Relaxed structures from a DFT study of W on S's site beside a vacancy of S across the layer in free-standing monolayer 2H-WS2

They can include metastable forms and reference structures, such as a clean host or a free molecule. Learned potentials proposed many of the starting structures, and made any amorphous part.

A slab (S70W37, charge +1, net moment 1 μB), relaxed in HSE06:
107
Lattice="18.9535 0 0 -9.4768 16.4142 0 0 0 19" pbc="T T F"
S 1.54 4.648 7.846
S 7.8 15.492 7.844
S 3.12 1.82 7.94
S 7.921 4.548 7.941
S 4.753 4.556 7.916
S 3.157 7.328 7.903
S 6.332 7.293 7.91
S 9.506 7.278 7.934
S 1.555 10.049 7.931
S 4.726 10.038 7.907
S 7.906 10.019 7.91
S 11.078 10.016 7.94
S 3.13 12.778 7.93
S 6.288 12.751 7.902
S 9.487 12.756 7.915
S -7.914 15.539 7.939
S 4.717 15.512 7.949
S 6.299 1.836 7.968
S 9.488 1.828 7.969
S 12.686 1.828 7.977
S 15.942 1.815 8.019
S -1.498 4.436 8.02
S 11.095 4.544 7.962
S 14.273 4.526 7.988
S -3.137 7.249 7.978
S -0.019 7.307 7.951
S 12.668 7.269 7.962
S -4.736 10.019 7.969
S -1.6 10.036 7.964
S -6.338 12.777 7.967
S -3.188 12.781 7.978
S -0.03 12.783 7.959
S -4.772 15.522 7.991
S -1.607 15.52 7.977
S 1.564 15.517 7.963
W 1.587 2.873 9.436
W 3.171 5.503 9.45
W 7.875 13.652 9.448
W 9.36 16.34 9.435
W 3.113 0.027 9.538
W 6.288 0.021 9.538
W 9.465 0.009 9.528
W 12.634 -0.001 9.522
W 7.896 2.742 9.518
W 11.082 2.73 9.526
W 14.283 2.711 9.546
W 4.708 2.765 9.506
W -3.103 5.425 9.547
W 0.029 5.481 9.512
W 6.329 5.478 9.478
W 9.497 5.464 9.503
W 12.671 5.451 9.529
W -4.721 8.187 9.527
W -1.579 8.209 9.523
W 1.581 8.224 9.485
W 4.745 8.217 9.463
W 7.909 8.2 9.473
W 11.073 8.193 9.503
W -3.172 10.948 9.528
W 3.15 10.948 9.48
W 6.312 10.932 9.462
W 9.477 10.93 9.477
W 12.629 10.941 9.518
W -0.013 10.953 9.51
W -4.772 13.694 9.538
W -1.603 13.692 9.53
W 1.564 13.685 9.509
W 4.724 13.669 9.483
W 11.015 13.691 9.505
W 6.323 16.383 9.511
W -1.403 2.632 9.647
S 1.619 4.605 11.043
S 4.738 4.601 11.033
S 3.175 7.313 11.025
S 6.323 7.305 11.028
S 4.739 10.03 11.026
S 7.891 10.022 11.027
S 6.31 12.744 11.024
S 9.44 12.746 11.032
S 3.153 12.759 11.05
S 7.876 15.446 11.041
S 9.48 1.834 11.08
S 12.667 1.815 11.088
S 15.885 1.776 11.124
S 3.063 1.861 11.112
S 6.29 1.859 11.077
S -1.493 4.503 11.124
S 14.255 4.536 11.095
S 7.9 4.575 11.057
S 11.073 4.556 11.077
S -3.136 7.271 11.089
S 0.02 7.317 11.065
S 9.48 7.293 11.05
S 12.646 7.282 11.077
S -4.746 10.022 11.08
S -1.583 10.039 11.079
S 1.583 10.039 11.05
S 11.044 10.021 11.057
S -6.363 12.774 11.077
S -3.182 12.775 11.088
S -0.011 12.773 11.074
S -4.773 15.522 11.093
S -1.599 15.518 11.088
S 1.571 15.501 11.078
S 4.729 15.474 11.063
S -7.979 15.568 11.111
W 0.491 1.539 11.156

A slab (S70W37, charge +1, net moment 1 μB), relaxed in HSE06:
107
Lattice="18.9535 0 0 -9.4768 16.4142 0 0 0 19" pbc="T T F"
S 3.123 1.811 7.78
S 6.297 1.839 7.839
S 9.483 1.83 7.849
S 1.533 4.577 7.774
S 4.738 4.552 7.817
S 7.904 4.555 7.837
S 11.073 4.554 7.848
S -0.012 7.289 7.839
S 3.154 7.296 7.818
S 6.321 7.292 7.826
S 9.487 7.289 7.837
S 12.649 7.283 7.848
S -4.741 10.022 7.848
S -1.588 10.026 7.845
S 1.572 10.033 7.833
S 4.736 10.032 7.826
S 7.901 10.029 7.826
S 11.063 10.027 7.837
S -6.341 12.776 7.839
S -3.17 12.767 7.843
S -0.008 12.771 7.842
S 3.153 12.772 7.833
S 6.315 12.77 7.818
S 9.483 12.77 7.817
S -7.904 15.539 7.779
S -4.74 15.503 7.827
S -1.585 15.512 7.843
S 1.579 15.512 7.845
S 4.738 15.516 7.839
S 7.858 15.533 7.774
S 12.673 1.832 7.853
S 15.91 1.831 7.866
S -1.529 4.456 7.866
S 14.244 4.543 7.856
S -3.147 7.259 7.853
W -0.017 0.045 9.293
W 1.531 2.727 9.295
W 3.132 0.015 9.36
W 6.301 0.012 9.393
W 9.474 0.006 9.403
W 12.643 0.006 9.403
W 15.815 0.015 9.388
W 4.692 2.742 9.379
W 7.888 2.738 9.4
W 11.074 2.735 9.407
W 14.268 2.729 9.415
W -3.127 5.429 9.415
W -0.003 5.447 9.388
W 3.153 5.459 9.362
W 6.314 5.468 9.386
W 9.483 5.468 9.399
W 12.653 5.461 9.409
W -4.729 8.192 9.407
W -1.581 8.198 9.403
W 1.578 8.202 9.385
W 4.736 8.203 9.381
W 7.9 8.205 9.387
W 11.062 8.203 9.399
W -3.166 10.942 9.403
W -0.005 10.943 9.397
W 3.158 10.943 9.387
W 6.32 10.946 9.381
W 9.478 10.947 9.385
W 12.629 10.949 9.4
W -4.757 13.687 9.393
W -1.59 13.684 9.399
W 1.577 13.683 9.397
W 4.742 13.682 9.385
W 7.905 13.69 9.361
W 11.027 13.715 9.378
W -1.42 2.644 9.463
S 6.28 1.838 10.946
S 1.562 4.501 10.911
S 4.721 4.561 10.932
S 0.006 7.285 10.946
S 3.157 7.278 10.933
S 6.315 7.294 10.941
S 1.581 10.027 10.947
S 4.741 10.03 10.939
S 7.896 10.033 10.941
S -6.349 12.792 10.945
S 3.163 12.767 10.947
S 6.332 12.777 10.933
S 9.467 12.78 10.932
S -4.764 15.517 10.936
S 4.751 15.502 10.946
S 7.94 15.547 10.91
S 3.01 1.808 10.966
S 9.476 1.829 10.959
S 12.665 1.825 10.964
S 15.89 1.815 10.983
S -1.524 4.482 10.983
S 14.238 4.546 10.97
S 7.892 4.562 10.953
S 11.064 4.557 10.963
S -3.145 7.269 10.964
S 9.477 7.295 10.953
S 12.641 7.29 10.963
S -4.744 10.029 10.959
S -1.582 10.029 10.958
S 11.051 10.034 10.953
S -3.175 12.774 10.955
S -0.005 12.77 10.954
S -1.594 15.512 10.955
S 1.58 15.505 10.958
S -7.957 15.638 10.966
W 0.41 1.585 11.226

A slab (S70W37), relaxed in HSE06:
107
Lattice="18.9535 0 0 -9.4768 16.4142 0 0 0 19" pbc="T T F"
S 7.776 15.467 7.849
S 4.756 4.56 7.941
S 1.552 4.672 7.853
S 3.159 7.34 7.917
S 6.337 7.294 7.925
S 4.721 10.039 7.919
S 7.908 10.017 7.924
S 1.548 10.056 7.946
S 6.275 12.742 7.916
S 3.119 12.777 7.945
S 9.485 12.755 7.94
S 3.107 1.837 7.999
S 6.295 1.838 7.996
S 9.49 1.827 7.992
S 12.695 1.822 8.001
S 7.927 4.547 7.961
S 11.107 4.539 7.984
S 14.293 4.515 8.015
S -3.128 7.242 8.002
S -0.016 7.316 7.968
S 9.515 7.275 7.952
S 12.679 7.262 7.984
S -4.736 10.019 7.992
S -1.604 10.039 7.985
S 11.082 10.014 7.961
S -6.344 12.784 7.997
S -3.198 12.788 8.005
S -0.04 12.788 7.979
S -4.786 15.531 8.026
S -1.617 15.524 8.004
S 1.557 15.517 7.985
S 4.707 15.503 7.966
S -7.938 15.554 8.002
S 15.962 1.793 8.056
S -1.471 4.424 8.058
W 7.9 2.743 9.54
W 11.09 2.726 9.548
W 4.715 2.777 9.538
W 1.585 2.935 9.495
W 0.059 5.504 9.54
W 3.176 5.526 9.468
W 6.336 5.483 9.496
W 9.506 5.462 9.521
W -4.714 8.183 9.549
W -1.575 8.212 9.545
W 1.581 8.235 9.501
W 4.747 8.223 9.476
W 7.914 8.199 9.487
W 11.08 8.189 9.521
W 3.144 10.949 9.494
W 6.307 10.926 9.476
W 9.476 10.925 9.495
W 12.629 10.941 9.54
W -0.018 10.958 9.529
W 7.855 13.636 9.467
W 1.555 13.684 9.529
W 4.711 13.66 9.501
W 11.005 13.686 9.536
W 6.311 16.343 9.539
W 9.289 16.316 9.492
W 3.153 16.406 9.544
W 3.117 0.033 9.588
W 6.283 0.024 9.568
W 9.462 0.009 9.55
W 14.296 2.697 9.57
W -3.084 5.418 9.572
W 12.684 5.444 9.55
W -3.175 10.951 9.551
W -4.778 13.7 9.568
W -1.609 13.695 9.554
W -1.385 2.618 9.686
S 3.181 7.332 11.042
S 6.327 7.31 11.042
S 4.736 10.031 11.04
S 7.889 10.018 11.041
S 6.294 12.728 11.041
W 0.53 1.511 11.138
S 9.485 1.835 11.101
S 12.674 1.809 11.109
S 15.896 1.754 11.149
S 3.082 1.885 11.14
S 6.296 1.866 11.105
S 14.272 4.526 11.115
S 4.746 4.619 11.054
S 7.907 4.579 11.075
S 11.082 4.553 11.096
S 1.639 4.657 11.088
S -3.127 7.268 11.11
S 0.027 7.334 11.091
S 9.485 7.291 11.066
S 12.654 7.277 11.096
S -4.746 10.02 11.102
S -1.584 10.042 11.099
S 1.581 10.046 11.068
S 11.044 10.016 11.075
S 9.428 12.735 11.052
S -6.369 12.77 11.104
S -3.187 12.776 11.113
S -0.016 12.774 11.095
S 3.144 12.754 11.068
S 7.835 15.401 11.087
S -4.771 15.523 11.132
S -1.601 15.52 11.114
S 1.565 15.498 11.099
S 4.712 15.456 11.091
S -7.991 15.554 11.136
S -1.467 4.5 11.151

A slab (S70W37, net moment 2 μB), relaxed in HSE06:
107
Lattice="18.9535 0 0 -9.4768 16.4142 0 0 0 19" pbc="T T F"
S 3.099 1.807 7.778
S 6.298 1.825 7.787
S 9.477 1.824 7.788
S 12.655 1.825 7.787
S 15.854 1.807 7.778
S -1.535 4.515 7.779
S 1.535 4.516 7.779
S 4.723 4.551 7.783
S 7.892 4.556 7.783
S 11.061 4.556 7.783
S 14.23 4.551 7.783
S -3.151 7.277 7.788
S 0 7.284 7.79
S 3.15 7.277 7.788
S 6.312 7.293 7.784
S 9.476 7.295 7.782
S 12.641 7.293 7.784
S -4.739 10.03 7.789
S -1.58 10.026 7.791
S 1.58 10.026 7.791
S 4.739 10.03 7.789
S 7.897 10.037 7.784
S 11.056 10.037 7.784
S -6.33 12.783 7.788
S -3.163 12.768 7.791
S 0 12.766 7.792
S 3.163 12.768 7.791
S 6.329 12.783 7.788
S 9.476 12.785 7.783
S -4.747 15.507 7.789
S -1.583 15.505 7.791
S 1.583 15.505 7.791
S 4.747 15.507 7.79
S -7.912 15.562 7.777
S 7.912 15.562 7.778
W 3.144 0.009 9.348
W 6.31 0.004 9.346
W 9.477 0.002 9.346
W 12.644 0.004 9.346
W 15.809 0.009 9.348
W 0 0.083 9.346
W -1.508 2.694 9.348
W 1.508 2.694 9.348
W 4.709 2.733 9.34
W 7.888 2.735 9.343
W 11.065 2.735 9.343
W 14.244 2.733 9.34
W -3.142 5.447 9.341
W 3.141 5.447 9.341
W 0 5.453 9.349
W 6.31 5.467 9.34
W 9.477 5.47 9.339
W 12.643 5.467 9.34
W -4.733 8.2 9.343
W -1.579 8.198 9.347
W 1.578 8.198 9.347
W 4.733 8.2 9.344
W 7.896 8.208 9.34
W 11.057 8.208 9.34
W -3.161 10.942 9.347
W 0 10.94 9.348
W 3.16 10.942 9.347
W -6.322 10.951 9.343
W 6.321 10.951 9.344
W 9.477 10.952 9.34
W -7.91 13.706 9.34
W -4.746 13.684 9.346
W -1.582 13.68 9.348
W 1.582 13.68 9.348
W 4.746 13.684 9.347
W 7.909 13.706 9.341
S 3.085 1.828 10.911
S 6.298 1.829 10.9
S 9.477 1.828 10.899
S 12.655 1.829 10.9
S 15.868 1.828 10.911
S -1.547 4.492 10.912
S 1.546 4.492 10.913
S 4.727 4.553 10.895
S 7.893 4.559 10.897
S 11.06 4.559 10.897
S 14.226 4.553 10.895
S -3.154 7.275 10.9
S 0 7.288 10.905
S 3.154 7.275 10.9
S 6.316 7.292 10.897
S 9.477 7.295 10.896
S 12.637 7.292 10.897
S -4.742 10.029 10.9
S -1.582 10.026 10.904
S 1.581 10.026 10.904
S 4.742 10.029 10.9
S 7.899 10.034 10.898
S 11.054 10.034 10.897
S -6.333 12.781 10.9
S -3.164 12.767 10.904
S 0 12.767 10.904
S 3.164 12.767 10.904
S 6.332 12.781 10.9
S 9.477 12.78 10.895
S -4.744 15.506 10.904
S -1.583 15.506 10.904
S 1.582 15.506 10.904
S 4.744 15.506 10.904
S -7.938 15.566 10.911
S 7.938 15.567 10.911
W 0.001 1.819 11.223

A slab (S70W37, charge -1, net moment 1 μB), relaxed in r2SCAN+rVV10:
107
Lattice="19.0199 0 0 -9.5099 16.4717 0 0 0 19" pbc="T T F"
S 3.249 1.745 7.836
S 15.769 1.744 7.835
S 6.376 1.805 7.899
S 9.509 1.811 7.903
S 12.643 1.805 7.899
S 4.753 4.581 7.922
S 7.929 4.586 7.907
S 11.091 4.586 7.907
S 14.267 4.58 7.922
S 6.34 7.344 7.937
S 12.68 7.343 7.937
S 9.51 7.354 7.929
S -4.743 15.532 7.945
S -1.578 15.522 7.926
S 1.576 15.521 7.925
S 4.742 15.531 7.945
S -1.556 4.498 7.979
S 1.556 4.499 7.978
S -3.165 7.291 7.965
S 0 7.294 7.974
S 3.164 7.292 7.964
S -1.587 10.034 7.972
S 1.586 10.034 7.971
S -4.762 10.073 7.963
S 4.762 10.073 7.962
S 7.93 10.112 7.955
S 11.089 10.112 7.956
S -3.173 12.79 7.957
S -0.001 12.775 7.953
S 3.172 12.79 7.957
S -6.365 12.86 7.97
S 6.364 12.86 7.97
S 9.51 12.894 7.983
S -7.982 15.712 8.023
S 7.981 15.712 8.022
W 3.227 0.028 9.521
W 15.79 0.027 9.521
W 1.751 2.632 9.489
W 17.267 2.629 9.488
W 4.804 2.72 9.455
W 7.94 2.741 9.464
W 11.079 2.741 9.464
W 14.215 2.72 9.455
W 3.173 5.449 9.512
W 15.848 5.448 9.512
W 6.351 5.494 9.479
W 9.51 5.503 9.472
W 12.669 5.494 9.479
W -1.585 8.204 9.537
W 1.584 8.204 9.537
W 4.755 8.23 9.515
W 14.264 8.229 9.515
W 7.928 8.26 9.499
W 11.091 8.26 9.5
W -6.347 11.011 9.522
W -3.17 10.969 9.525
W 0 10.955 9.527
W 3.17 10.969 9.525
W 6.346 11.011 9.522
W 9.51 11.031 9.523
W -4.747 13.725 9.522
W -1.58 13.706 9.509
W 1.579 13.706 9.509
W 4.746 13.724 9.522
W -7.931 13.808 9.543
W 7.93 13.808 9.542
W -3.145 16.457 9.487
W -0.001 16.455 9.48
W 3.143 16.457 9.486
W 0.001 5.489 9.551
W -0.001 0.222 9.656
S 6.379 1.826 11.034
S 9.509 1.826 11.032
S 12.64 1.826 11.034
S 4.789 4.552 11.036
S 7.936 4.574 11.031
S 11.084 4.574 11.031
S 14.231 4.552 11.036
S 9.51 7.328 11.05
S 3.274 1.823 11.081
S 15.744 1.822 11.081
S -1.569 4.462 11.105
S 1.57 4.464 11.105
S -3.184 7.279 11.082
S 0 7.309 11.116
S 3.183 7.28 11.082
S 6.354 7.317 11.056
S 12.666 7.316 11.057
S -1.591 10.045 11.09
S 1.59 10.045 11.09
S -4.766 10.064 11.079
S 4.765 10.064 11.079
S 7.931 10.088 11.074
S 11.088 10.088 11.074
S -6.349 12.847 11.089
S -3.162 12.802 11.082
S -0.001 12.795 11.078
S 3.161 12.802 11.081
S 6.348 12.847 11.089
S 9.509 12.873 11.09
S -1.571 15.548 11.057
S 1.569 15.548 11.057
S -4.71 15.553 11.077
S 4.709 15.553 11.077
S -7.928 15.671 11.128
S 7.927 15.671 11.127
W -0.002 2.38 11.165

A slab (S70W37, charge -1, net moment 3 μB), relaxed in r2SCAN+rVV10:
107
Lattice="19.0199 0 0 -9.5099 16.4717 0 0 0 19" pbc="T T F"
S 3.101 1.812 7.726
S 6.318 1.826 7.739
S 9.509 1.826 7.742
S 12.7 1.827 7.737
S 15.918 1.812 7.723
S -1.538 4.523 7.724
S 1.536 4.522 7.726
S 4.738 4.565 7.731
S 7.919 4.569 7.735
S 11.099 4.569 7.734
S 14.281 4.565 7.729
S -3.158 7.303 7.738
S 0 7.308 7.74
S 3.157 7.302 7.739
S 6.332 7.318 7.736
S 9.509 7.32 7.735
S 12.687 7.318 7.735
S -4.754 10.066 7.743
S -1.584 10.061 7.748
S 1.583 10.061 7.748
S 4.753 10.066 7.742
S 7.923 10.072 7.736
S 11.096 10.073 7.736
S -6.349 12.83 7.74
S -3.173 12.813 7.749
S 3.172 12.813 7.747
S 6.349 12.83 7.739
S 9.51 12.83 7.732
S -7.947 15.624 7.729
S -4.766 15.561 7.742
S -1.59 15.556 7.748
S 1.588 15.556 7.747
S 4.765 15.561 7.74
S 7.947 15.624 7.728
S -0.001 12.81 7.75
W 3.148 0.011 9.303
W 6.328 0.002 9.305
W 9.51 -0.001 9.307
W 12.691 0.002 9.303
W 15.87 0.011 9.3
W 0 0.11 9.305
W -1.492 2.689 9.297
W 1.49 2.689 9.3
W 4.721 2.741 9.291
W 7.914 2.74 9.299
W 11.105 2.74 9.298
W 14.298 2.741 9.289
W -3.151 5.462 9.29
W -0.001 5.464 9.3
W 3.15 5.462 9.291
W 6.33 5.484 9.294
W 9.509 5.486 9.295
W 12.689 5.484 9.292
W -4.747 8.227 9.299
W -1.582 8.223 9.304
W 1.581 8.223 9.304
W 4.746 8.227 9.299
W 7.922 8.236 9.295
W 11.097 8.236 9.295
W -6.342 10.991 9.3
W -3.171 10.979 9.308
W 0 10.977 9.311
W 3.17 10.979 9.307
W 6.342 10.991 9.3
W 9.51 10.991 9.295
W -4.764 13.734 9.306
W -1.588 13.726 9.311
W 1.587 13.726 9.31
W 4.763 13.734 9.304
W -7.939 13.756 9.293
W 7.939 13.756 9.292
S 3.073 1.841 10.866
S 6.313 1.836 10.859
S 9.51 1.834 10.861
S 12.707 1.836 10.857
S 15.946 1.841 10.863
S -1.547 4.484 10.864
S 1.545 4.484 10.866
S 4.738 4.565 10.852
S 7.919 4.573 10.856
S 11.101 4.573 10.855
S 14.281 4.564 10.85
S -3.163 7.292 10.858
S -0.001 7.301 10.865
S 3.162 7.292 10.859
S 6.336 7.315 10.856
S 9.51 7.319 10.855
S 12.683 7.314 10.856
S -4.759 10.062 10.862
S -1.587 10.057 10.868
S 1.587 10.057 10.868
S 4.758 10.063 10.862
S 7.926 10.07 10.856
S 11.092 10.07 10.857
S -6.36 12.83 10.86
S -3.178 12.812 10.869
S 0 12.81 10.872
S 3.177 12.812 10.868
S 6.359 12.83 10.859
S 9.509 12.83 10.853
S -7.983 15.633 10.868
S -4.77 15.564 10.867
S -1.591 15.561 10.869
S 1.591 15.561 10.867
S 4.769 15.564 10.865
S 7.981 15.634 10.867
W -0.002 1.837 11.277

A slab (S70W37, charge -1, net moment 3 μB), relaxed in HSE06:
107
Lattice="18.9535 0 0 -9.4768 16.4142 0 0 0 19" pbc="T T F"
S 3.089 1.808 7.71
S 6.296 1.822 7.717
S 9.477 1.821 7.718
S 12.658 1.822 7.716
S 15.864 1.808 7.711
S -1.531 4.506 7.711
S 1.531 4.507 7.71
S 4.721 4.549 7.709
S 14.232 4.549 7.709
S 7.891 4.554 7.711
S 11.062 4.554 7.711
S -3.146 7.276 7.717
S 0 7.279 7.721
S 3.146 7.276 7.717
S 6.31 7.292 7.711
S 9.477 7.295 7.709
S 12.643 7.292 7.711
S -4.737 10.031 7.718
S -1.578 10.025 7.724
S 1.578 10.025 7.723
S 4.736 10.031 7.718
S 7.895 10.038 7.711
S 11.058 10.038 7.711
S -6.327 12.786 7.716
S -3.163 12.77 7.723
S 0 12.766 7.725
S 3.162 12.77 7.723
S 6.327 12.786 7.716
S 9.477 12.786 7.709
S -4.752 15.51 7.721
S -1.584 15.503 7.723
S 1.584 15.503 7.723
S 4.752 15.51 7.721
S -7.919 15.57 7.71
S 7.918 15.57 7.71
W 3.137 0.012 9.279
W 6.307 0.003 9.277
W 9.477 0 9.277
W 12.647 0.003 9.277
W 15.817 0.013 9.279
W 0 0.107 9.281
W -1.487 2.681 9.283
W 1.487 2.681 9.282
W 4.706 2.733 9.267
W 7.887 2.732 9.271
W 11.066 2.732 9.271
W 14.247 2.733 9.267
W -3.141 5.444 9.267
W 0 5.445 9.28
W 3.141 5.444 9.267
W 6.309 5.466 9.266
W 9.477 5.468 9.266
W 12.645 5.466 9.266
W -4.731 8.2 9.271
W -1.577 8.195 9.277
W 1.576 8.195 9.277
W 4.731 8.2 9.271
W 7.895 8.208 9.265
W 11.058 8.208 9.265
W -3.16 10.942 9.278
W 0 10.94 9.281
W 3.16 10.942 9.277
W -6.32 10.952 9.27
W 6.32 10.952 9.27
W 9.477 10.953 9.265
W -7.912 13.707 9.266
W -4.747 13.686 9.277
W -1.582 13.679 9.281
W 1.582 13.679 9.281
W 4.746 13.686 9.277
W 7.911 13.707 9.266
S 3.069 1.837 10.837
S 6.294 1.83 10.827
S 9.477 1.828 10.828
S 12.66 1.83 10.827
S 15.884 1.837 10.837
S -1.547 4.474 10.837
S 1.546 4.474 10.837
S 4.724 4.551 10.821
S 7.892 4.559 10.823
S 11.061 4.559 10.823
S 14.229 4.551 10.821
S -3.153 7.27 10.828
S 0 7.28 10.835
S 3.153 7.271 10.827
S 6.315 7.291 10.823
S 9.477 7.295 10.82
S 12.638 7.291 10.823
S -4.743 10.028 10.828
S -1.582 10.024 10.835
S 1.581 10.024 10.835
S 4.742 10.028 10.828
S 7.899 10.035 10.822
S 11.054 10.035 10.822
S -6.336 12.784 10.827
S -3.166 12.768 10.835
S 0 12.766 10.837
S 3.166 12.768 10.834
S 6.336 12.784 10.827
S 9.477 12.782 10.821
S -4.752 15.509 10.835
S -1.584 15.507 10.834
S 1.584 15.507 10.834
S 4.751 15.509 10.835
S -7.954 15.573 10.836
S 7.954 15.573 10.836
W 0.002 1.821 11.291

A slab (S70W37, charge -2), relaxed in r2SCAN+rVV10:
107
Lattice="19.0199 0 0 -9.5099 16.4717 0 0 0 19" pbc="T T F"
S 6.282 1.822 7.922
S 9.479 1.821 7.908
S 12.654 1.813 7.905
S 15.827 1.789 7.872
S 1.56 4.624 7.865
S 4.731 4.553 7.91
S 7.91 4.564 7.895
S 11.095 4.567 7.892
S 14.297 4.566 7.914
S -3.133 7.274 7.923
S 0.006 7.336 7.925
S 6.333 7.325 7.89
S 9.51 7.32 7.886
S 12.698 7.312 7.896
S 3.168 7.354 7.902
S -4.73 10.043 7.906
S -1.574 10.057 7.926
S 1.588 10.081 7.919
S 4.762 10.099 7.906
S 7.923 10.084 7.893
S 11.103 10.069 7.889
S -6.31 12.795 7.901
S -3.159 12.802 7.918
S 0 12.812 7.924
S 3.173 12.827 7.925
S 9.503 12.842 7.908
S 6.361 12.866 7.92
S -4.744 15.544 7.922
S -7.872 15.554 7.863
S -1.598 15.553 7.926
S 1.572 15.554 7.92
S 4.739 15.555 7.924
S 3.021 1.797 7.987
S -1.482 4.463 7.991
S 7.969 15.7 7.984
W 9.505 5.488 9.448
W 7.925 8.241 9.446
W 11.099 8.233 9.447
W 15.765 0.042 9.518
W 4.7 2.731 9.487
W 7.891 2.74 9.467
W 11.072 2.74 9.462
W 14.236 2.732 9.466
W 1.508 2.901 9.548
W -3.13 5.452 9.489
W 0.079 5.543 9.519
W 3.174 5.525 9.462
W 6.331 5.49 9.453
W 12.685 5.483 9.455
W -4.733 8.21 9.467
W -1.575 8.23 9.493
W 1.587 8.259 9.484
W 4.763 8.259 9.459
W -6.323 10.963 9.458
W -3.16 10.971 9.478
W 0.006 10.985 9.487
W 3.174 10.996 9.478
W 6.352 11.013 9.465
W 9.514 10.989 9.451
W -7.897 13.705 9.459
W -4.736 13.715 9.483
W -1.585 13.72 9.487
W 1.58 13.731 9.487
W 4.757 13.739 9.491
W 7.939 13.779 9.484
W -6.334 16.375 9.515
W -9.338 16.457 9.545
W -3.181 16.467 9.491
W -0.014 16.469 9.48
W 3.151 16.462 9.486
W 17.344 2.603 9.557
S 6.3 1.838 11.041
S 9.483 1.837 11.029
S 12.643 1.835 11.034
S 4.749 4.584 11.019
S 7.916 4.581 11.013
S 11.087 4.578 11.013
S 14.26 4.568 11.023
S -3.158 7.285 11.043
S 6.346 7.326 11.011
S 9.51 7.321 11.005
S 12.68 7.312 11.014
S 3.193 7.351 11.032
S -4.748 10.041 11.027
S -1.582 10.066 11.048
S 1.597 10.082 11.048
S 4.775 10.086 11.027
S 7.934 10.071 11.012
S 11.096 10.059 11.01
S -6.326 12.777 11.03
S -3.163 12.794 11.047
S 3.17 12.815 11.047
S 6.367 12.84 11.04
S 9.52 12.811 11.017
S -1.589 15.555 11.048
S 1.566 15.559 11.049
W 0.01 1.822 11.137
S 3.059 1.827 11.059
S 15.767 1.827 11.099
S -1.529 4.486 11.063
S 1.626 4.651 11.096
S 0.013 7.364 11.077
S 0 12.812 11.05
S -7.881 15.483 11.092
S -4.725 15.525 11.076
S 4.714 15.546 11.078
S 7.978 15.65 11.058

A slab (S70W37, charge -2), relaxed in r2SCAN+rVV10:
107
Lattice="19.0199 0 0 -9.5099 16.4717 0 0 0 19" pbc="T T F"
S 1.55 4.7 7.833
S 7.798 15.524 7.833
S 4.754 4.561 7.928
S 7.94 4.559 7.944
S 6.349 7.316 7.911
S 9.537 7.304 7.933
S 3.168 7.365 7.902
S 1.561 10.089 7.93
S 4.74 10.074 7.907
S 7.933 10.059 7.912
S 11.116 10.06 7.944
S 3.138 12.819 7.93
S 6.299 12.79 7.903
S 9.521 12.818 7.929
S -4.746 15.55 7.943
S 3.068 1.824 8.006
S 6.308 1.829 7.971
S 9.515 1.828 7.969
S 12.728 1.824 7.974
S 16.003 1.8 8.033
S -1.483 4.453 8.033
S 14.332 4.535 7.99
S 11.133 4.556 7.961
S -3.141 7.279 7.974
S -0.016 7.346 7.952
S 12.715 7.295 7.961
S -4.751 10.061 7.969
S -1.601 10.073 7.961
S -6.356 12.838 7.971
S -3.191 12.823 7.979
S -0.025 12.824 7.956
S -7.971 15.646 8.006
S -1.607 15.567 7.979
S 1.57 15.565 7.961
S 4.724 15.556 7.952
W 7.913 2.741 9.519
W 11.121 2.734 9.526
W 14.326 2.708 9.549
W 4.711 2.755 9.514
W 1.549 2.969 9.495
W -3.108 5.453 9.548
W 0.055 5.53 9.527
W 3.169 5.547 9.458
W 6.346 5.494 9.482
W 9.529 5.482 9.503
W 12.72 5.466 9.526
W -4.733 8.216 9.526
W -1.584 8.247 9.526
W 7.935 8.229 9.476
W 11.111 8.222 9.503
W 1.589 8.266 9.49
W 4.759 8.251 9.468
W -6.343 10.992 9.52
W -3.173 10.986 9.53
W -0.011 10.993 9.513
W 3.159 10.986 9.485
W 6.328 10.969 9.468
W 9.509 10.973 9.483
W -1.595 13.731 9.533
W 1.568 13.728 9.513
W 4.73 13.706 9.491
W 7.874 13.698 9.459
W -4.764 13.76 9.545
W 11.063 13.759 9.515
W 6.331 16.403 9.527
W 9.298 16.389 9.495
W -3.205 16.46 9.545
W -0.007 16.47 9.53
W 3.16 16.463 9.527
W -6.25 16.419 9.564
W -1.409 2.64 9.677
S 4.748 4.606 11.037
S 6.342 7.328 11.033
S 3.187 7.355 11.038
S 4.753 10.066 11.035
S 7.919 10.059 11.034
S 6.318 12.777 11.038
S 9.479 12.801 11.038
W 0.464 1.561 11.131
S 9.51 1.836 11.081
S 12.707 1.817 11.094
S 15.935 1.774 11.138
S 3.053 1.861 11.093
S 6.306 1.853 11.085
S -1.495 4.527 11.137
S 14.314 4.546 11.094
S 7.924 4.585 11.057
S 11.113 4.569 11.076
S 1.63 4.679 11.092
S -3.146 7.301 11.094
S 9.513 7.318 11.052
S 12.693 7.306 11.076
S 0.02 7.364 11.081
S -4.761 10.061 11.081
S -1.586 10.076 11.087
S 1.588 10.081 11.061
S 11.085 10.061 11.058
S -6.378 12.828 11.085
S -3.182 12.813 11.095
S -0.006 12.813 11.083
S 3.157 12.799 11.061
S 1.574 15.55 11.087
S 4.726 15.515 11.082
S 7.857 15.465 11.092
S -8.01 15.642 11.093
S -1.594 15.564 11.095
S -4.725 15.538 11.167
